Relaxed structures from a DFT study of gaseous InMe2(SiMe3); name: dimethyl(trimethylsilyl)indium

They can include metastable forms and fragments. An ion may have rearranged or come apart. Learned potentials proposed many of the starting structures.

The neutral form of InMe2(SiMe3) (5 C, 15 H, 1 In and 1 Si atoms, singlet), relaxed in ωB97X-D3(BJ):
22
pbc="F F F"
In -0.563 -0.137 1.306
C -2.089 -1.604 1.741
H -1.79 -2.218 2.607
H -2.299 -2.276 0.895
H -3.028 -1.095 2.016
C -0.041 1.079 3.013
H 0.727 1.834 2.788
H 0.331 0.439 3.831
H -0.936 1.598 3.395
C 1.896 1.349 -1
Si 0.471 0.12 -1.009
C 1.115 -1.54 -1.623
C -0.831 0.727 -2.228
H 2.7 1.025 -0.319
H 1.561 2.345 -0.668
H 2.33 1.456 -2.008
H 1.909 -1.934 -0.969
H 0.309 -2.29 -1.662
H 1.535 -1.442 -2.638
H -0.4 0.818 -3.239
H -1.225 1.716 -1.942
H -1.682 0.03 -2.286

The cation of InMe2(SiMe3) (5 C, 15 H, 1 In and 1 Si atoms, charge +1, doublet), relaxed in ωB97X-D3(BJ):
22
pbc="F F F"
In 0.609 -0.786 -1.406
C 1.227 -2.66 -0.662
H 0.395 -3.133 -0.12
H 1.542 -3.311 -1.49
H 2.068 -2.516 0.033
C 0.249 0.623 -2.933
H 0.52 0.199 -3.911
H -0.816 0.898 -2.935
H 0.849 1.525 -2.744
C 0.694 -0.166 2.283
Si -0.318 0.523 0.893
C -2.064 -0.107 0.793
C -0.105 2.329 0.545
H 0.619 -1.262 2.343
H 1.754 0.118 2.204
H 0.31 0.248 3.233
H -2.577 0.221 -0.124
H -2.626 0.309 1.649
H -2.12 -1.203 0.868
H 0.955 2.613 0.464
H -0.63 2.636 -0.371
H -0.538 2.901 1.386

The anion of InMe2(SiMe3) (5 C, 15 H, 1 In and 1 Si atoms, charge -1, doublet), relaxed in ωB97X-D3(BJ):
22
pbc="F F F"
In 0.025 -0.554 1.655
C -1.788 -1.836 1.798
H -1.994 -2.12 2.845
H -1.684 -2.763 1.209
H -2.67 -1.287 1.418
C -0.379 1.31 2.8
H 0.461 2.023 2.731
H -0.555 1.094 3.868
H -1.283 1.81 2.403
C 2.094 1.128 -1.004
Si 0.574 0 -0.807
C 0.957 -1.528 -1.874
C -0.805 0.905 -1.77
H 2.987 0.655 -0.563
H 1.937 2.086 -0.481
H 2.305 1.346 -2.067
H 1.815 -2.085 -1.461
H 0.095 -2.217 -1.891
H 1.194 -1.248 -2.916
H -0.505 1.118 -2.813
H -1.056 1.863 -1.283
H -1.726 0.298 -1.795
